Relaxed structures: P41212 Ti5Si4(001) on P-421m BaS3(001)

1 cell of Ti5Si4(001) on 1 of BaS3(001), with [010] along [100]; the film is strained by +2.9% and +2.9% in the plane and −1.2% along its normal. The learned potential PET-MAD placed the film on the substrate, for up to three pairs of terminations. DFT then relaxed up to 6 Å on each side of the interface, with the rest of the substrate held and the rest of the film rigid, and the same atoms of each slab alone.

The strained slab of P41212 Ti5Si4(001) alone (16 Si and 20 Ti atoms), relaxed in r2SCAN+rVV10:
36
Lattice="6.8689 0 0 0 6.8689 0 0 0 25.6" pbc="T T F"
Si 5.806 5.037 7.054
Ti 3.888 6.763 7.723
Ti 1.599 4.749 7.781
Si 1.444 0.356 8.404
Ti 6.278 2.741 8.461
Si 4.168 4.392 8.69
Ti 2.707 2.418 9.227
Ti 6.227 5.913 9.419
Si 4.83 1.079 9.838
Si 0.853 3.919 10.074
Ti 2.844 5.886 10.401
Ti 0.556 1.307 10.743
Ti 5.22 3.514 11.184
Si 3.129 1.46 11.553
Si 0.404 5.576 11.788
Ti 5.258 0.135 12.249
Ti 1.84 3.506 12.347
Si 3.825 4.953 12.851
Si 6.587 2.181 13.047
Ti 1.814 0.145 13.421
Ti 4.038 2.354 13.804
Ti 6.252 4.593 14.201
Si 4.244 6.64 14.564
Si 1.429 2.578 14.733
Ti 2.879 4.563 15.277
Ti 6.249 1.12 15.351
Si 0.815 5.992 15.889
Si 4.925 3.249 16.059
Ti 2.898 1.124 16.305
Ti 5.127 5.776 16.852
Ti 0.513 3.575 17.08
Si 2.499 5.652 17.638
Si 5.219 1.516 17.735
Ti 0.43 0.204 18.199
Ti 3.798 3.619 18.278
Si 1.964 2.058 18.558

The interface (10 Ba, 30 S, 16 Si and 20 Ti atoms), relaxed in r2SCAN+rVV10:
76
Lattice="6.8689 0 0 0 6.8689 0 0 0 46.08" pbc="T T F"
S 5.651 2.229 6.555
S 1.2 4.654 6.568
S 6.857 3.437 7.732
Ba 6.864 0.014 8.422
Ba 3.431 3.442 8.42
S 3.437 0.001 9.291
S 2.197 1.24 10.394
S 4.675 5.627 10.39
S 5.623 2.189 10.656
S 1.236 4.675 10.652
S 6.867 3.432 11.771
Ba 0 0 12.631
Ba 3.434 3.434 12.631
S 3.434 0 13.495
S 2.204 1.231 14.618
S 4.665 5.638 14.618
S 5.638 2.204 14.809
S 1.231 4.665 14.809
S 0 3.434 15.931
Ba 0 0 16.795
Ba 3.434 3.434 16.795
S 3.434 0 17.659
S 2.204 1.231 18.782
S 4.665 5.638 18.782
S 5.638 2.204 18.972
S 1.231 4.665 18.972
S 0 3.434 20.095
Ba 0 0 20.959
Ba 3.434 3.434 20.959
S 3.437 6.859 21.803
S 2.194 1.234 22.89
S 4.66 5.629 22.964
S 5.638 2.171 23.179
S 1.255 4.643 23.184
S 0.021 3.395 24.299
Ba 3.488 3.405 25.171
Ba 0.004 6.792 25.155
S 2.682 0.734 26.362
S 6.002 1.925 27.395
S 1.353 4.284 27.361
Ti 1.543 1.8 28.032
Ti 6.2 3.916 28.817
Si 1.197 6.184 28.903
Si 4.004 2.139 29.237
Ti 6.043 0.625 29.579
Ti 2.572 4.11 29.556
Si 4.665 5.462 30.228
Si 0.677 2.597 30.43
Ti 2.633 0.593 30.755
Ti 0.383 5.202 31.123
Ti 5.084 3.03 31.532
Si 2.951 5.039 31.913
Si 0.196 0.918 32.077
Ti 5.071 6.361 32.615
Ti 1.641 2.978 32.71
Si 3.649 1.56 33.19
Si 6.418 4.327 33.398
Ti 1.612 6.365 33.768
Ti 3.836 4.168 34.159
Ti 6.062 1.901 34.537
Si 4.031 6.731 34.891
Si 1.231 3.943 35.114
Ti 2.678 1.967 35.609
Ti 6.068 5.405 35.666
Si 0.618 0.527 36.234
Si 4.737 3.256 36.386
Ti 2.723 5.412 36.699
Ti 4.891 0.71 37.127
Ti 0.27 2.934 37.644
Si 2.273 0.981 37.938
Si 5.166 4.954 38.011
Ti 0.247 6.421 38.635
Ti 3.711 2.905 38.7
Si 1.84 4.534 39.088
Ti 3.662 6.367 39.394
Si 5.57 1.372 39.509

The strained slab of P41212 Ti5Si4(001) alone (16 Si and 20 Ti atoms), relaxed in r2SCAN+rVV10:
36
Lattice="6.8689 0 0 0 6.8689 0 0 0 25.6" pbc="T T F"
Ti 1.657 1.571 7.169
Si 1.093 5.98 7.597
Ti 6.138 3.848 7.778
Si 4.124 2.087 7.916
Ti 2.532 4.019 8.454
Ti 6.046 0.559 8.562
Si 4.676 5.355 9.16
Si 0.688 2.512 9.294
Ti 2.605 0.577 9.569
Ti 0.378 5.148 10.021
Ti 5.1 2.942 10.456
Si 2.94 4.988 10.785
Si 0.212 0.868 10.99
Ti 5.074 6.314 11.505
Ti 1.64 2.941 11.604
Si 3.635 1.506 12.077
Si 6.411 4.279 12.29
Ti 1.61 6.309 12.661
Ti 3.833 4.111 13.052
Ti 6.059 1.844 13.43
Si 4.028 6.674 13.783
Si 1.229 3.886 14.006
Ti 2.675 1.91 14.501
Ti 6.065 5.348 14.558
Si 0.615 0.471 15.126
Si 4.734 3.2 15.278
Ti 2.72 5.355 15.591
Ti 4.888 0.653 16.02
Ti 0.267 2.878 16.536
Si 2.271 0.924 16.83
Si 5.163 4.898 16.904
Ti 0.245 6.365 17.528
Ti 3.708 2.849 17.593
Si 1.838 4.477 17.981
Ti 3.659 6.311 18.286
Si 5.567 1.316 18.401

The interface (10 Ba, 30 S, 16 Si and 20 Ti atoms), relaxed in r2SCAN+rVV10:
76
Lattice="6.8689 0 0 0 6.8689 0 0 0 46.08" pbc="T T F"
S 5.651 2.229 6.614
S 1.2 4.654 6.627
S 6.857 3.437 7.791
Ba 6.864 0.014 8.482
Ba 3.431 3.442 8.48
S 3.437 0.001 9.351
S 4.675 5.627 10.449
S 2.197 1.24 10.453
S 5.623 2.189 10.716
S 1.236 4.675 10.712
S 6.867 3.432 11.83
Ba 0 0 12.691
Ba 3.434 3.434 12.691
S 3.434 0 13.554
S 2.204 1.231 14.677
S 4.665 5.638 14.677
S 5.638 2.204 14.868
S 1.231 4.665 14.868
S 0 3.434 15.991
Ba 0 0 16.855
Ba 3.434 3.434 16.855
S 3.434 0 17.718
S 2.204 1.231 18.841
S 4.665 5.638 18.841
S 5.638 2.204 19.032
S 1.231 4.665 19.032
S 0 3.434 20.154
Ba 0 0 21.018
Ba 3.434 3.434 21.018
S 3.438 6.858 21.852
S 2.223 1.223 22.99
S 4.676 5.645 22.997
S 5.624 2.161 23.233
S 1.236 4.638 23.187
S 0.008 3.4 24.335
Ba 3.449 3.532 25.183
Ba 0.098 6.811 25.194
S 2.324 1.282 26.933
S 4.835 5.543 27.068
S 1.317 4.661 27.224
Si 0.536 1.192 28.344
Ti 2.785 6.153 28.251
Si 4.64 3.984 28.694
Ti 2.623 2.603 29
Ti 6.209 6.017 29.045
Si 4.188 0.675 29.896
Si 1.304 4.648 29.895
Ti 6.27 2.693 30.247
Ti 1.576 0.385 30.631
Ti 3.745 5.108 31.044
Si 5.868 0.21 31.544
Si 1.763 2.947 31.451
Ti 3.822 1.653 32.191
Ti 0.449 5.105 32.194
Si 5.235 3.667 32.699
Si 2.487 6.434 32.922
Ti 0.414 1.604 33.263
Ti 2.647 3.84 33.685
Ti 4.909 6.067 34.061
Si 0.085 4.035 34.436
Si 2.866 1.239 34.636
Ti 4.846 2.682 35.105
Ti 1.421 6.062 35.214
Si 6.305 0.629 35.722
Si 3.554 4.725 35.925
Ti 1.443 2.715 36.266
Ti 6.107 4.909 36.687
Ti 3.903 0.292 37.124
Si 5.834 2.29 37.402
Si 1.82 5.116 37.565
Ti 0.449 0.322 38.143
Ti 3.962 3.749 38.249
Si 2.402 1.834 38.744
Ti 0.366 3.586 38.964
Si 5.413 5.742 39.069
Ti 4.897 1.355 39.528

The strained slab of P41212 Ti5Si4(001) alone (16 Si and 20 Ti atoms), relaxed in r2SCAN+rVV10:
36
Lattice="6.8689 0 0 0 6.8689 0 0 0 25.6" pbc="T T F"
Si 0.939 1.042 7.093
Ti 2.819 6.07 7.259
Si 4.632 4.235 7.583
Ti 2.779 2.56 7.961
Ti 6.268 6.111 8.023
Si 1.345 4.619 8.672
Si 4.241 0.651 8.766
Ti 6.212 2.584 9.028
Ti 1.613 0.346 9.549
Ti 3.772 5.113 10.034
Si 1.752 2.916 10.293
Si 5.872 0.191 10.456
Ti 0.425 5.063 11.029
Ti 3.802 1.62 11.092
Si 5.256 3.601 11.56
Si 2.453 6.401 11.818
Ti 0.415 1.58 12.143
Ti 2.633 3.81 12.558
Ti 4.895 6.036 12.934
Si 0.072 4.005 13.309
Si 2.852 1.209 13.509
Ti 4.832 2.652 13.978
Ti 1.408 6.032 14.087
Si 6.291 0.599 14.595
Si 3.541 4.695 14.798
Ti 1.429 2.685 15.139
Ti 6.094 4.878 15.56
Ti 3.889 0.262 15.997
Si 5.82 2.26 16.275
Si 1.806 5.085 16.438
Ti 0.436 0.292 17.016
Ti 3.949 3.718 17.122
Si 2.388 1.804 17.617
Ti 0.352 3.556 17.837
Si 5.399 5.712 17.942
Ti 4.884 1.325 18.401
